Relaxed point defects in BiSc3S6 (P21/m)

Each is one defect in a periodic cell, named by the atoms that it adds and removes. Nearby atoms may have rearranged, and its site needn't be the most stable one. Unless it was free, the lattice is the bulk crystal's, which may come from another functional.

V in place of one Sc atom (Bi6S36Sc17V, atomic moments summing to 1.8 μB), relaxed in HSE06:
60
Lattice="-10.748 0 -0.0023 3.6584 0 -10.2491 0 -11.4401 0" pbc="T T T"
Sc -3.563 -8.603 -10.214
Sc -3.533 -4.776 -10.197
Sc -3.569 -0.943 -10.227
S 2.243 -8.576 -9.939
S 2.285 -4.772 -9.933
S 2.241 -0.959 -9.929
S -2.362 -10.494 -9.068
S -2.342 -6.691 -9.081
S -2.345 -2.847 -9.088
Bi -7.445 -10.471 -8.258
Bi -7.404 -6.674 -8.315
Bi -7.392 -2.864 -8.291
S -4.954 -8.579 -7.926
S -4.938 -4.765 -7.941
S -4.949 -0.956 -7.933
S 0.582 -10.489 -7.719
S 0.61 -6.684 -7.715
S 0.61 -2.854 -7.72
Sc -3.631 -10.486 -6.778
Sc -3.584 -6.676 -6.806
Sc -3.581 -2.857 -6.807
Sc 0.425 -8.585 -5.993
S -7.738 -4.769 -5.987
Sc 0.438 -4.765 -6.004
Sc 0.42 -0.954 -5.995
S -7.758 -0.897 -5.968
S -7.746 -8.674 -5.931
S -2.175 -8.591 -5.717
S -2.162 -4.769 -5.728
S -2.182 -0.94 -5.716
S -5.022 -10.474 -4.506
S -4.924 -6.666 -4.536
S -4.924 -2.866 -4.54
V -7.569 -10.504 -4.259
Sc -7.501 -6.712 -4.251
S 0.67 -6.676 -4.259
S 0.663 -2.861 -4.26
Sc -7.507 -2.821 -4.266
S 0.733 -10.483 -4.241
Sc -3.535 -8.588 -3.46
Sc -3.548 -0.937 -3.462
Sc -3.495 -4.766 -3.447
S -7.684 -8.661 -2.568
S -7.692 -0.853 -2.6
S -7.665 -4.765 -2.54
S -2.159 -10.488 -2.34
S -2.16 -6.679 -2.333
S -2.158 -2.836 -2.328
Bi 0.36 -8.596 -1.982
Bi 0.377 -4.77 -1.982
Bi 0.276 -0.941 -1.947
S -4.756 -8.574 -1.172
S -4.732 -4.756 -1.162
S -4.76 -0.937 -1.171
S -9.349 -10.493 -0.311
S -9.313 -6.684 -0.333
S -9.324 -2.834 -0.341
Sc -3.539 -10.47 -0.056
Sc -3.523 -6.672 -0.055
Sc -3.533 -2.832 -0.052

V in place of one Sc atom (Bi6S36Sc17V, charge -1, atomic moments summing to 2.6 μB), relaxed in HSE06:
60
Lattice="-10.748 0 -0.0023 3.6584 0 -10.2491 0 -11.4401 0" pbc="T T T"
Sc -3.556 -8.596 -10.216
Sc -3.562 -4.778 -10.201
Sc -3.557 -0.956 -10.218
S 2.232 -8.579 -9.933
S 2.236 -4.767 -9.934
S 2.233 -0.956 -9.933
S -2.351 -10.493 -9.082
S -2.345 -6.682 -9.09
S -2.346 -2.864 -9.092
Bi -7.46 -6.698 -8.264
Bi -7.456 -2.831 -8.26
Bi -7.483 -10.481 -8.237
S -4.941 -8.576 -7.931
S -4.934 -4.767 -7.92
S -4.94 -0.961 -7.933
S 0.569 -10.484 -7.716
S 0.577 -6.668 -7.72
S 0.577 -2.859 -7.718
Sc -3.612 -10.487 -6.783
Sc -3.587 -6.676 -6.813
Sc -3.584 -2.859 -6.813
S -7.762 -8.577 -6.005
Sc 0.43 -8.582 -5.986
S -7.754 -4.769 -5.984
Sc 0.423 -4.762 -5.999
S -7.759 -0.958 -6.004
Sc 0.432 -0.943 -5.984
S -2.169 -8.582 -5.727
S -2.167 -4.769 -5.722
S -2.168 -0.953 -5.726
S -4.933 -10.484 -4.534
S -4.927 -6.673 -4.543
S -4.926 -2.857 -4.544
V -7.515 -10.488 -4.267
Sc -7.506 -6.711 -4.251
S 0.658 -6.673 -4.26
S 0.657 -2.857 -4.259
Sc -7.506 -2.828 -4.251
S 0.706 -10.482 -4.246
Sc -3.519 -8.601 -3.462
Sc -3.521 -0.929 -3.462
Sc -3.507 -4.765 -3.443
S -7.676 -8.612 -2.544
S -7.689 -4.768 -2.537
S -7.679 -0.926 -2.544
S -2.152 -10.484 -2.332
S -2.164 -6.668 -2.343
S -2.164 -2.858 -2.342
Bi 0.418 -8.602 -2.001
Bi 0.413 -0.932 -1.996
Bi 0.346 -4.771 -1.934
S -4.749 -8.571 -1.176
S -4.751 -4.758 -1.172
S -4.749 -0.944 -1.175
S -9.339 -10.485 -0.299
S -9.331 -6.673 -0.307
S -9.332 -2.86 -0.307
Sc -3.533 -10.474 -0.065
Sc -3.519 -6.662 -0.072
Sc -3.519 -2.846 -0.07

V in place of one Sc atom (Bi6S36Sc17V, charge -2, atomic moments summing to 2 μB), relaxed in HSE06:
60
Lattice="-10.748 0 -0.0023 3.6584 0 -10.2491 0 -11.4401 0" pbc="T T T"
Sc -3.566 -8.593 -10.211
Sc -3.565 -4.775 -10.193
Sc -3.565 -0.958 -10.214
S 2.222 -8.578 -9.935
S 2.232 -4.762 -9.936
S 2.226 -0.943 -9.936
S -2.35 -10.492 -9.077
S -2.341 -6.682 -9.084
S -2.341 -2.861 -9.082
Bi -7.52 -10.496 -8.262
Bi -7.499 -6.702 -8.285
Bi -7.493 -2.843 -8.287
S -4.931 -8.585 -7.923
S -4.927 -4.768 -7.917
S -4.933 -0.958 -7.927
S 0.564 -10.487 -7.714
S 0.575 -6.67 -7.722
S 0.578 -2.861 -7.724
Sc -3.608 -10.493 -6.777
Sc -3.588 -6.677 -6.813
Sc -3.587 -2.858 -6.812
S -7.762 -8.575 -6.005
Sc 0.435 -8.576 -5.988
S -7.753 -4.763 -5.985
Sc 0.427 -4.755 -6.001
S -7.759 -0.953 -5.999
Sc 0.442 -0.942 -5.986
S -2.166 -8.582 -5.724
S -2.169 -4.768 -5.719
S -2.159 -0.962 -5.724
S -4.943 -10.477 -4.532
S -4.929 -6.673 -4.539
S -4.929 -2.854 -4.538
V -7.53 -10.49 -4.267
Sc -7.516 -6.713 -4.259
S 0.661 -6.674 -4.251
S 0.657 -2.864 -4.251
Sc -7.516 -2.831 -4.258
S 0.699 -10.486 -4.235
Sc -3.52 -8.602 -3.46
Sc -3.522 -0.921 -3.463
Sc -3.506 -4.763 -3.437
S -7.671 -8.612 -2.544
S -7.675 -4.767 -2.534
S -7.672 -0.922 -2.545
S -2.155 -10.482 -2.333
S -2.172 -6.672 -2.346
S -2.173 -2.85 -2.345
Bi 0.44 -8.592 -1.997
Bi 0.438 -0.928 -1.996
Bi 0.397 -4.763 -1.936
S -4.756 -8.575 -1.181
S -4.751 -4.759 -1.171
S -4.756 -0.942 -1.18
S -9.33 -10.491 -0.303
S -9.318 -6.684 -0.307
S -9.317 -2.861 -0.308
Sc -3.525 -10.474 -0.061
Sc -3.511 -6.67 -0.071
Sc -3.512 -2.841 -0.069

V in place of one Sc atom (Bi6S36Sc17V, charge -4, atomic moments summing to 3.2 μB), relaxed in HSE06:
60
Lattice="-10.748 0 -0.0023 3.6584 0 -10.2491 0 -11.4401 0" pbc="T T T"
Sc -3.592 -8.628 -10.187
Sc -3.605 -4.806 -10.174
Sc -3.593 -0.988 -10.182
S 2.205 -0.908 -9.955
S 2.209 -8.587 -9.942
S 2.214 -4.789 -9.937
S -2.331 -10.511 -9.074
S -2.336 -6.701 -9.088
S -2.33 -2.883 -9.083
Bi -7.535 -10.424 -8.267
Bi -7.508 -6.632 -8.295
Bi -7.521 -2.749 -8.319
S -4.936 -8.586 -7.905
S -4.942 -4.768 -7.906
S -4.931 -0.951 -7.9
S 0.56 -10.495 -7.715
S 0.573 -6.682 -7.727
S 0.576 -2.867 -7.729
Sc -3.6 -10.491 -6.787
Sc -3.581 -6.675 -6.826
Sc -3.58 -2.86 -6.83
S -7.764 -8.572 -5.995
Sc 0.439 -8.576 -5.993
S -7.761 -4.766 -5.983
Sc 0.418 -4.765 -6.009
S -7.767 -0.955 -5.981
Sc 0.434 -0.964 -5.996
S -2.154 -8.577 -5.727
S -2.168 -4.768 -5.719
S -2.155 -0.955 -5.717
S -4.954 -10.484 -4.528
S -4.939 -6.672 -4.543
S -4.936 -2.852 -4.539
V -7.534 -10.485 -4.263
S 0.658 -6.675 -4.259
S 0.66 -2.875 -4.258
Sc -7.519 -2.843 -4.254
S 0.703 -10.491 -4.25
Sc -7.521 -6.697 -4.245
Sc -3.524 -8.597 -3.459
Sc -3.524 -0.927 -3.458
Sc -3.516 -4.758 -3.429
S -7.669 -8.612 -2.541
S -7.675 -4.763 -2.526
S -7.661 -0.919 -2.542
S -2.154 -10.478 -2.365
S -2.168 -6.672 -2.372
S -2.155 -2.851 -2.362
Bi 0.454 -8.674 -1.98
Bi 0.47 -0.991 -1.989
Bi 0.418 -4.844 -1.88
S -4.76 -8.546 -1.188
S -4.751 -4.727 -1.174
S -4.752 -0.917 -1.182
S -9.31 -10.506 -0.288
S -9.301 -6.722 -0.294
S -9.309 -2.835 -0.304
Sc -3.504 -10.432 -0.085
Sc -3.481 -6.628 -0.093
Sc -3.477 -2.802 -0.085
